Relaxed structures from a DFT study of Ir(111) under a methylated silica monolayer that faces it with 2 methyl groups and 2 hydroxyl groups per Si8O12 cell

They can include metastable forms and reference structures, such as a clean host or a free molecule. Learned potentials proposed many of the starting structures, and made any amorphous part.

A slab (C6H20Ir52O14Si8), relaxed in r2SCAN+rVV10 with the first 26 atoms held:
100
Lattice="9.4881 2.3477 0 -6.7772 7.0431 0 0 0 30" pbc="T T F"
Ir 0 0 7.5
Ir -1.355 2.348 7.5
Ir 1.355 2.348 7.5
Ir 4.066 2.348 7.5
Ir 6.777 2.348 7.5
Ir -2.711 4.695 7.5
Ir 0 4.695 7.5
Ir 2.711 4.695 7.5
Ir 5.422 4.695 7.5
Ir -4.066 7.043 7.5
Ir -1.355 7.043 7.5
Ir 1.355 7.043 7.5
Ir 4.066 7.043 7.5
Ir 0 1.565 9.713
Ir 2.711 1.565 9.713
Ir 5.422 1.565 9.713
Ir -1.355 3.913 9.713
Ir 1.355 3.913 9.713
Ir 4.066 3.913 9.713
Ir 6.777 3.913 9.713
Ir -5.422 6.261 9.713
Ir -2.711 6.261 9.713
Ir 0 6.261 9.713
Ir 2.711 6.261 9.713
Ir 5.422 6.261 9.713
Ir 1.355 8.608 9.713
Ir 1.353 0.782 11.887
Ir -2.718 3.126 11.908
Ir 0.001 3.129 11.883
Ir 2.714 3.133 11.886
Ir 5.422 3.138 11.916
Ir 8.132 3.132 11.889
Ir -4.068 5.476 11.886
Ir -1.355 5.477 11.885
Ir 1.356 5.48 11.885
Ir 4.07 5.477 11.906
Ir -2.711 7.826 11.887
Ir -0.003 7.827 11.884
Ir 2.708 7.826 11.882
Ir -1.343 2.344 14.056
Ir 1.363 2.343 14.061
Ir 4.056 2.341 14.065
Ir 6.792 2.336 14.068
Ir -2.709 4.71 14.058
Ir 0.004 4.7 14.058
Ir 2.692 4.683 14.061
Ir 5.431 4.689 14.13
Ir -6.776 7.041 14.07
Ir -4.069 7.041 14.065
Ir -1.353 7.043 14.064
Ir 1.357 7.044 14.071
Ir 4.065 7.065 14.057
H 2.602 6.392 16.326
O 5.346 4.853 16.426
H -0.396 2.754 16.53
H 4.56 5.434 16.56
H -2.24 7.536 16.664
H -1.089 6.201 16.824
H 0.222 4.37 16.867
O 3.076 6.227 17.166
C -0.367 3.547 17.286
C -1.486 7.088 17.321
H -1.393 3.888 17.446
H -0.676 7.813 17.427
O 7.111 3.326 17.723
Si 5.692 4.084 17.844
O 4.54 3.025 18.2
O 2.064 8.453 18.215
Si 2.555 6.95 18.536
O 1.996 2.653 18.566
Si 0.414 2.892 18.81
O -3.323 5.451 18.762
Si 8.124 2.718 18.861
Si -2.256 6.668 18.932
O 5.764 5.208 19.003
O -0.243 1.47 19.232
O 1.341 6.119 19.19
Si 3.44 2.482 19.27
Si -4.075 4.316 19.644
O 3.804 6.914 19.559
O -3.03 7.956 19.556
O -1.15 6.204 20.037
O 0.206 3.916 20.068
Si 0.301 5.525 20.292
H -0.341 8.618 20.304
C 7.232 2.312 20.423
H 3.375 4.482 20.687
H 6.801 3.226 20.839
C 3.513 3.413 20.86
H 1.169 8.972 21.155
H 4.472 3.268 21.362
C -3.553 4.318 21.407
H 2.722 3.074 21.533
H -2.502 4.034 21.489
H -3.672 5.307 21.853
C 0.819 5.87 22.023
H 5.341 5.956 21.986
H 1.853 5.573 22.202
H 0.72 6.93 22.26
H 0.185 5.313 22.716

A slab (C6H20Ir52O14Si8), relaxed in r2SCAN+rVV10 with the first 26 atoms held:
100
Lattice="9.4881 2.3477 0 -6.7772 7.0431 0 0 0 30" pbc="T T F"
Ir 0 0 7.5
Ir -1.355 2.348 7.5
Ir 1.355 2.348 7.5
Ir 4.066 2.348 7.5
Ir 6.777 2.348 7.5
Ir -2.711 4.695 7.5
Ir 0 4.695 7.5
Ir 2.711 4.695 7.5
Ir 5.422 4.695 7.5
Ir -4.066 7.043 7.5
Ir -1.355 7.043 7.5
Ir 1.355 7.043 7.5
Ir 4.066 7.043 7.5
Ir 0 1.565 9.713
Ir 2.711 1.565 9.713
Ir 5.422 1.565 9.713
Ir -1.355 3.913 9.713
Ir 1.355 3.913 9.713
Ir 4.066 3.913 9.713
Ir 6.777 3.913 9.713
Ir -5.422 6.261 9.713
Ir -2.711 6.261 9.713
Ir 0 6.261 9.713
Ir 2.711 6.261 9.713
Ir 5.422 6.261 9.713
Ir 1.355 8.608 9.713
Ir 1.357 0.789 11.911
Ir -2.711 3.133 11.882
Ir 0.005 3.129 11.902
Ir 2.704 3.125 11.909
Ir 5.421 3.13 11.883
Ir 8.136 3.133 11.886
Ir -4.069 5.479 11.885
Ir -1.357 5.478 11.884
Ir 1.356 5.476 11.885
Ir 4.065 5.478 11.883
Ir -2.711 7.826 11.891
Ir -0.002 7.827 11.89
Ir 2.71 7.825 11.887
Ir -1.368 2.344 14.053
Ir 1.362 2.339 14.131
Ir 4.076 2.346 14.064
Ir 6.778 2.343 14.061
Ir -2.711 4.694 14.07
Ir 0.002 4.713 14.057
Ir 2.71 4.704 14.06
Ir 5.423 4.699 14.054
Ir -4.054 7.034 14.068
Ir -1.356 7.039 14.071
Ir 1.356 7.041 14.065
Ir 4.069 7.043 14.063
Ir 2.705 9.383 14.062
H -1.279 4.358 16.319
O 1.236 2.427 16.539
H 6.703 2.524 16.481
H 0.518 3.088 16.659
H 4.018 5.854 16.716
H 3.098 7.361 16.81
H 5.852 4.023 16.892
H 7.625 3.964 16.958
C 6.711 3.398 17.154
O -0.849 4.141 17.172
H -4.665 5.007 17.222
C 3.896 6.781 17.286
O 3.147 1.096 17.823
Si 1.706 1.8 17.986
O -1.655 6.433 18.258
O 0.629 0.711 18.495
Si -1.396 4.862 18.532
Si 6.63 2.785 18.878
Si -2.47 7.697 18.89
O -2.777 4.196 19.044
Si 3.437 6.423 19.024
O 5.296 1.909 19.104
O 1.784 3.005 19.062
O 2.006 5.659 19.077
O 1.134 8.901 19.236
O -0.282 4.569 19.666
Si 2.65 9.247 19.702
Si 1.332 4.379 19.808
O 4.486 5.448 19.799
O 6.669 4.02 19.942
O 3.396 7.814 19.88
Si 6.072 5.513 20.136
H -3.943 6.498 20.479
C -3.174 7.268 20.538
H 3.176 1.118 21
H -0.401 1.792 21.157
H -2.377 6.907 21.194
C -0.013 0.781 21.294
C 1.783 4.279 21.589
H 1 0.845 21.693
H 2.856 4.103 21.691
C -3.09 3.717 21.861
H 8.848 2.63 22.036
H -2.021 3.874 22.02
H 1.251 3.47 22.092
H -3.608 4.652 22.079
H 1.545 5.214 22.1
H 6.055 5.311 22.573

A slab (C6H20Ir52O14Si8), relaxed in r2SCAN+rVV10 with the first 26 atoms held:
100
Lattice="9.4881 2.3477 0 -6.7772 7.0431 0 0 0 30" pbc="T T F"
Ir 0 0 7.5
Ir -1.355 2.348 7.5
Ir 1.355 2.348 7.5
Ir 4.066 2.348 7.5
Ir 6.777 2.348 7.5
Ir -2.711 4.695 7.5
Ir 0 4.695 7.5
Ir 2.711 4.695 7.5
Ir 5.422 4.695 7.5
Ir -4.066 7.043 7.5
Ir -1.355 7.043 7.5
Ir 1.355 7.043 7.5
Ir 4.066 7.043 7.5
Ir 0 1.565 9.713
Ir 2.711 1.565 9.713
Ir 5.422 1.565 9.713
Ir -1.355 3.913 9.713
Ir 1.355 3.913 9.713
Ir 4.066 3.913 9.713
Ir 6.777 3.913 9.713
Ir -5.422 6.261 9.713
Ir -2.711 6.261 9.713
Ir 0 6.261 9.713
Ir 2.711 6.261 9.713
Ir 5.422 6.261 9.713
Ir 1.355 8.608 9.713
Ir 1.356 0.79 11.907
Ir -2.711 3.132 11.89
Ir 0.007 3.129 11.908
Ir 2.706 3.128 11.906
Ir 5.422 3.13 11.877
Ir 8.135 3.132 11.89
Ir -4.067 5.476 11.883
Ir -1.356 5.477 11.885
Ir 1.353 5.476 11.889
Ir 4.067 5.477 11.888
Ir -2.712 7.825 11.889
Ir 0.001 7.825 11.883
Ir 2.711 7.825 11.885
Ir -1.365 2.344 14.064
Ir 4.075 2.345 14.052
Ir 6.78 2.343 14.053
Ir 1.351 2.357 14.128
Ir -2.709 4.698 14.069
Ir -0.007 4.707 14.07
Ir 2.712 4.708 14.064
Ir 5.419 4.698 14.062
Ir -4.062 7.028 14.059
Ir -1.352 7.042 14.071
Ir 1.353 7.041 14.062
Ir 4.068 7.044 14.063
Ir 2.706 9.387 14.06
H -2.726 7.456 16.296
H 5.502 4.613 16.442
O 1.494 2.295 16.56
H 2.238 1.659 16.661
H 2.583 7.638 16.792
H 6.357 3.117 16.872
H 4.584 3.175 16.941
H 0.839 7.851 16.987
H 8.706 2.208 17.078
C 5.498 3.744 17.124
O -3.149 7.687 17.148
C 1.816 8.194 17.341
O -0.365 3.66 17.875
Si 1.032 2.871 18.031
O -2.303 5.43 18.258
Si -2.581 6.999 18.517
O 2.174 3.842 18.626
Si 5.568 4.388 18.838
Si -1.547 4.138 18.901
O 0.86 1.606 19.031
O -1.213 7.7 19.016
O -2.588 2.919 19.062
O 4.276 5.321 19.148
Si 2.028 7.911 19.14
O 1.876 6.33 19.491
Si 2.763 4.98 19.63
O -3.694 7.294 19.65
O 3.492 8.418 19.625
O 5.541 3.172 19.923
Si 1.498 0.436 19.971
O 0.941 8.727 20.04
Si 6.101 1.672 20.181
H -0.141 5.34 20.534
C -0.881 4.539 20.573
H -0.422 3.654 21.02
H -1.697 4.853 21.228
C 2.768 4.409 21.383
H 3.364 3.501 21.486
C 1.272 0.854 21.747
H 1.764 4.222 21.764
H -2.282 8.09 21.925
C -1.196 8.181 21.864
H 0.206 0.951 21.967
H 1.764 1.788 22.018
H 3.226 5.178 22.01
H -0.761 7.214 22.123
H -5.105 7.103 22.381
H 5.907 1.866 22.61

A slab (C6H20Ir52O14Si8), relaxed in r2SCAN+rVV10 with the first 26 atoms held:
100
Lattice="9.4881 2.3477 0 -6.7772 7.0431 0 0 0 30" pbc="T T F"
Ir 0 0 7.5
Ir -1.355 2.348 7.5
Ir 1.355 2.348 7.5
Ir 4.066 2.348 7.5
Ir 6.777 2.348 7.5
Ir -2.711 4.695 7.5
Ir 0 4.695 7.5
Ir 2.711 4.695 7.5
Ir 5.422 4.695 7.5
Ir -4.066 7.043 7.5
Ir -1.355 7.043 7.5
Ir 1.355 7.043 7.5
Ir 4.066 7.043 7.5
Ir 0 1.565 9.713
Ir 2.711 1.565 9.713
Ir 5.422 1.565 9.713
Ir -1.355 3.913 9.713
Ir 1.355 3.913 9.713
Ir 4.066 3.913 9.713
Ir 6.777 3.913 9.713
Ir -5.422 6.261 9.713
Ir -2.711 6.261 9.713
Ir 0 6.261 9.713
Ir 2.711 6.261 9.713
Ir 5.422 6.261 9.713
Ir 1.355 8.608 9.713
Ir 1.35 0.779 11.903
Ir -2.712 3.13 11.886
Ir -0.001 3.129 11.89
Ir 2.712 3.129 11.889
Ir 5.422 3.133 11.888
Ir 8.137 3.13 11.901
Ir -4.067 5.477 11.89
Ir -1.355 5.477 11.886
Ir 1.356 5.478 11.884
Ir 4.066 5.477 11.885
Ir -2.711 7.825 11.879
Ir 0.001 7.827 11.89
Ir 2.712 7.832 11.904
Ir 4.064 2.349 14.061
Ir 6.77 2.345 14.061
Ir -1.361 2.356 14.068
Ir 1.358 2.356 14.065
Ir 9.48 2.354 14.118
Ir -2.71 4.694 14.072
Ir -0.003 4.693 14.061
Ir 2.716 4.695 14.061
Ir 5.424 4.698 14.069
Ir -4.061 7.041 14.056
Ir -1.351 7.037 14.055
Ir 1.351 7.042 14.059
Ir 4.07 7.031 14.065
H 4.302 2.157 16.42
H -4.067 5.157 16.398
H 0.336 4.747 16.589
H -5.876 6.514 16.734
O -6.71 7.029 16.655
H 1.058 6.336 16.899
H -2.901 7.552 16.933
H -1.209 8.097 16.988
C 4.53 1.358 17.146
H 2.018 4.861 17.131
C 1.023 5.298 17.247
O -4.412 5.539 17.227
O 7.641 3.631 17.966
Si 8.939 2.688 18.133
O 6.077 5.698 18.345
Si -4.268 4.687 18.618
Si 4.252 2.047 18.818
O 1.732 8.366 18.903
O 0.597 1.038 19.037
O 2.732 2.608 18.951
Si 6.525 4.268 18.981
Si 0.418 5.173 18.971
O 5.24 3.297 19.079
O -1.09 5.764 19.07
O 3.746 6.652 19.148
O 0.366 3.625 19.464
Si 1.322 2.334 19.701
O -3.604 5.648 19.74
Si 2.409 7.234 19.872
O 1.359 6.007 20.014
O -2.294 7.957 19.971
Si -2.178 6.342 20.127
H -1.496 2.86 20.725
C 7.178 4.485 20.693
H 7.541 3.533 21.09
H 6.375 4.83 21.348
C 1.574 2.064 21.506
H -5.964 6.366 21.464
C 2.793 7.908 21.539
H 2.252 1.228 21.688
C -1.743 5.963 21.875
H 0.632 1.866 22.019
H 2.021 2.957 21.951
H -1.649 4.888 22.037
H 1.896 8.3 22.023
H -0.792 6.429 22.139
H 3.21 7.129 22.18
H -2.508 6.342 22.557

A slab (C6H20Ir52O14Si8), relaxed in r2SCAN+rVV10 with the first 26 atoms held:
100
Lattice="9.4881 2.3477 0 -6.7772 7.0431 0 0 0 30" pbc="T T F"
Ir 0 0 7.5
Ir -1.355 2.348 7.5
Ir 1.355 2.348 7.5
Ir 4.066 2.348 7.5
Ir 6.777 2.348 7.5
Ir -2.711 4.695 7.5
Ir 0 4.695 7.5
Ir 2.711 4.695 7.5
Ir 5.422 4.695 7.5
Ir -4.066 7.043 7.5
Ir -1.355 7.043 7.5
Ir 1.355 7.043 7.5
Ir 4.066 7.043 7.5
Ir 0 1.565 9.713
Ir 2.711 1.565 9.713
Ir 5.422 1.565 9.713
Ir -1.355 3.913 9.713
Ir 1.355 3.913 9.713
Ir 4.066 3.913 9.713
Ir 6.777 3.913 9.713
Ir -5.422 6.261 9.713
Ir -2.711 6.261 9.713
Ir 0 6.261 9.713
Ir 2.711 6.261 9.713
Ir 5.422 6.261 9.713
Ir 1.355 8.608 9.713
Ir 1.358 0.784 11.887
Ir -2.711 3.131 11.885
Ir -0.001 3.132 11.884
Ir 2.716 3.127 11.902
Ir 5.415 3.127 11.913
Ir 8.133 3.131 11.89
Ir -4.066 5.477 11.885
Ir -1.355 5.481 11.879
Ir 1.352 5.479 11.886
Ir 4.065 5.474 11.881
Ir -2.709 7.831 11.907
Ir -0.002 7.827 11.892
Ir 2.709 7.826 11.888
Ir 1.342 2.343 14.055
Ir 4.068 2.34 14.131
Ir 6.789 2.344 14.07
Ir 9.484 2.346 14.065
Ir -1.351 2.351 14.066
Ir -2.703 4.701 14.058
Ir -0.005 4.695 14.07
Ir 2.706 4.708 14.052
Ir 5.427 4.701 14.058
Ir -4.068 7.032 14.06
Ir -1.346 7.034 14.07
Ir 1.355 7.038 14.072
Ir 4.065 7.05 14.052
H 1.369 4.424 16.329
H 5.724 5.048 16.512
H 4.701 6.502 16.478
O 3.85 2.355 16.587
H 2.764 9.16 16.641
H 3.09 2.968 16.7
H 0.88 1.304 16.934
C 4.975 5.625 17.077
O 1.758 4.098 17.164
H 4.084 5.016 17.209
C 0.738 0.291 17.324
H -5.075 6.819 17.296
O -2.05 7.269 17.895
Si 4.426 1.805 18.026
O -2.448 4.695 18.338
O 5.782 2.573 18.44
O -0.015 5.661 18.412
Si 1.311 4.774 18.585
Si 5.698 6.196 18.657
Si -1.569 5.981 18.773
Si 0.007 0.345 19.006
O 8.14 3.582 18.997
O 3.293 2.112 19.141
O 2.525 5.682 19.136
Si 6.618 3.44 19.538
O 4.666 7.161 19.476
O 1.113 3.555 19.63
O 6.01 4.941 19.643
O 2.291 8.268 19.572
Si 3.129 6.937 19.966
O 1.075 0.97 20.075
Si 2.015 2.289 20.132
C -1.774 6.301 20.578
H -2.831 6.463 20.807
H -1.211 7.173 20.912
C 6.556 2.692 21.222
H -1.437 5.435 21.154
H 0.319 8.788 21.252
H 5.528 2.522 21.549
C 3.052 6.636 21.78
C 2.595 2.556 21.857
H 3.24 3.434 21.916
H 7.027 3.37 21.938
H 3.712 5.814 22.063
H 2.038 6.386 22.102
H 3.156 1.694 22.222
H 3.372 7.526 22.325
H 1.747 2.715 22.526

A slab (C6H20O14Si8), relaxed in r2SCAN+rVV10 with the first 48 atoms held:
48
Lattice="9.4881 2.3477 0 -6.7772 7.0431 0 0 0 30" pbc="T T F"
Si 4.583 3.456 18.723
H 1.777 6.307 15.785
H 0.581 5.042 16.105
H 4.638 3.749 16.295
H 2.285 4.737 16.429
C 1.505 5.497 16.466
H -2.292 5.094 16.619
H 6.17 4.224 17.027
C 5.084 4.263 17.149
H 4.772 5.309 17.123
O -0.407 2.23 17.422
H -0.91 3.058 17.39
O -2.087 4.618 17.426
Si 1.281 6.126 18.177
O 0.077 7.213 18.217
O -4.401 5.36 18.502
O -6.426 7.082 18.622
O 5.009 1.901 18.712
O 2.652 6.812 18.724
Si -2.834 5.109 18.805
Si -0.231 1.524 18.866
O 2.979 3.505 18.914
O 0.843 4.943 19.221
Si 3.633 8.015 19.183
Si -1.062 7.624 19.3
O -2.195 6.46 19.39
O 7.829 3.773 19.644
O 0.775 2.357 19.836
Si 1.684 3.703 19.865
O -2.58 3.918 19.857
O 5.26 4.197 20.017
Si 6.746 4.736 20.391
H 0.421 8.665 20.943
C -0.347 7.89 20.979
C 3.808 8.056 21.019
H -5.012 6.518 21.323
H 0.106 6.967 21.349
H 4.228 7.116 21.386
H 2.845 8.211 21.511
C 2.153 4.066 21.608
H 2.771 4.965 21.653
H -1.115 8.2 21.691
H 2.726 3.244 22.043
H 1.268 4.227 22.227
C 6.992 4.712 22.212
H -1.497 2.725 22.466
H 6.886 3.701 22.608
H 6.264 5.351 22.716

A slab (C6H20O14Si8), relaxed in r2SCAN+rVV10 with the first 48 atoms held:
48
Lattice="9.4881 2.3477 0 -6.7772 7.0431 0 0 0 30" pbc="T T F"
Si 6.777 3.956 18.561
H 3.267 7.286 16.005
H 7.192 3.683 16.16
H -0.901 5.94 16.41
H 2.867 8.958 16.411
H 1.618 7.702 16.483
H -1.818 2.94 16.726
C 2.673 7.917 16.669
H -0.777 1.557 17.043
C 7.67 4.225 16.978
H 0.929 4.389 17.243
O -0.373 5.936 17.211
O 1.35 3.518 17.26
O 1.954 1.282 18.433
O -2.566 6.915 18.356
Si 3.109 7.57 18.42
O 5.33 4.679 18.481
Si -1.179 6.136 18.627
Si 1.756 2.87 18.683
O 3.047 5.97 18.697
O -4.872 5.725 18.775
O 6.543 2.378 18.897
Si -4.022 7.07 19.089
O 3.146 3.431 19.297
O -1.497 4.697 19.279
Si 3.979 4.822 19.37
O 2.091 8.296 19.467
O -0.185 6.914 19.627
O -1.868 2.187 19.838
O 0.609 3.137 19.8
Si 0.521 8.364 19.876
Si -0.931 3.464 20.184
C -3.79 7.297 20.905
H 3.516 1.187 21.109
C 4.396 5.228 21.121
H 4.921 6.186 21.164
H -3.211 6.475 21.335
H -4.755 7.335 21.414
H 5.045 4.469 21.561
H 3.494 5.305 21.733
C 0.366 8.795 21.658
H 7.613 2.715 21.863
H 6.094 1.813 21.954
C -1.035 3.864 21.976
H -0.468 4.77 22.197
H -2.07 4.026 22.282
H 0.846 8.037 22.28
H -0.627 3.055 22.583

A slab (C6H20O14Si8), relaxed in r2SCAN+rVV10 with the first 48 atoms held:
48
Lattice="9.4881 2.3477 0 -6.7772 7.0431 0 0 0 30" pbc="T T F"
Si -0.455 6.182 18.794
H 3.298 3.096 16.203
H -4.613 4.869 16.333
H 2.38 1.605 16.449
H -0.283 6.759 16.424
H 1.588 3.167 16.665
H -1.115 5.211 16.651
C 2.524 2.624 16.812
O -1.975 2.792 17.025
H -2.785 3.323 16.969
C -1.008 6.224 17.042
H -1.969 6.736 16.961
O -4.259 4.493 17.141
O -0.326 1.197 18.274
Si -1.766 1.923 18.37
O 6.58 3.141 18.516
O -5.058 6.595 18.54
Si 3.008 2.631 18.586
Si 4.559 7.335 18.556
O 4.373 1.783 18.814
O 3.081 6.734 18.777
O 0.901 5.293 18.939
O 3.269 4.141 19.133
Si 0.85 0.721 19.29
O -0.127 7.674 19.374
O 1.854 1.97 19.532
Si 5.843 2.044 19.453
Si 2.402 5.456 19.529
O -1.802 2.866 19.7
O -3.964 4.415 19.712
O -1.587 5.529 19.762
Si -2.436 4.251 20.269
H 2.122 8.75 20.727
C 0.167 0.13 20.895
C 5.728 2.63 21.198
H 5.163 3.565 21.233
H -0.296 0.958 21.436
C 2.396 5.683 21.358
H -5.827 6.749 21.528
H 6.713 2.81 21.632
H 3.402 5.894 21.728
H 1.744 6.508 21.652
H 5.21 1.896 21.819
H 2.037 4.775 21.847
C -2.473 4.185 22.106
H -3.079 3.348 22.455
H -1.464 4.06 22.506
H -2.887 5.105 22.522

A slab (C6H20O14Si8), relaxed in r2SCAN+rVV10 with the first 48 atoms held:
48
Lattice="9.4881 2.3477 0 -6.7772 7.0431 0 0 0 30" pbc="T T F"
Si 0.586 3.111 18.583
H 0.929 2.481 16.237
H 2.65 6.842 16.238
H 0.747 4.228 16.418
H -2.862 7.019 16.373
H -0.679 3.174 16.487
C 0.374 3.261 16.763
H 4.535 5.383 16.843
H -1.485 5.991 16.779
O 5.366 4.881 16.873
O 2.965 6.426 17.043
H -1.375 7.748 16.997
C -2.039 6.885 17.077
O 7.225 3.53 18.08
O 2.275 8.669 18.248
Si 5.744 4.156 18.263
Si 2.446 7.079 18.457
O 4.731 2.947 18.629
Si -2.666 6.703 18.796
O -3.627 5.4 18.881
O 1.021 6.467 18.879
Si 8.412 2.92 19.011
O 2.142 3.325 19.01
O 0.106 1.667 19.144
O 3.225 0.929 19.287
O -0.298 4.244 19.354
Si 3.452 2.518 19.533
O 5.727 5.189 19.523
O 3.547 6.69 19.569
Si -0.017 5.746 19.904
O -1.427 6.554 19.859
Si 5.158 6.672 19.865
H 6.937 1.758 20.591
C 7.769 2.461 20.678
H 7.405 3.35 21.198
C 3.736 2.874 21.319
H 1.771 9.045 21.292
H 3.932 3.937 21.476
C -4.029 4.699 21.64
H 1.625 5.229 21.63
C 0.65 5.722 21.619
H 4.593 2.313 21.696
H 2.862 2.596 21.911
H -2.962 4.632 21.864
H -4.359 5.711 21.883
H 0.776 6.731 22.017
H -0.015 5.174 22.289
H 4.931 6.35 22.293
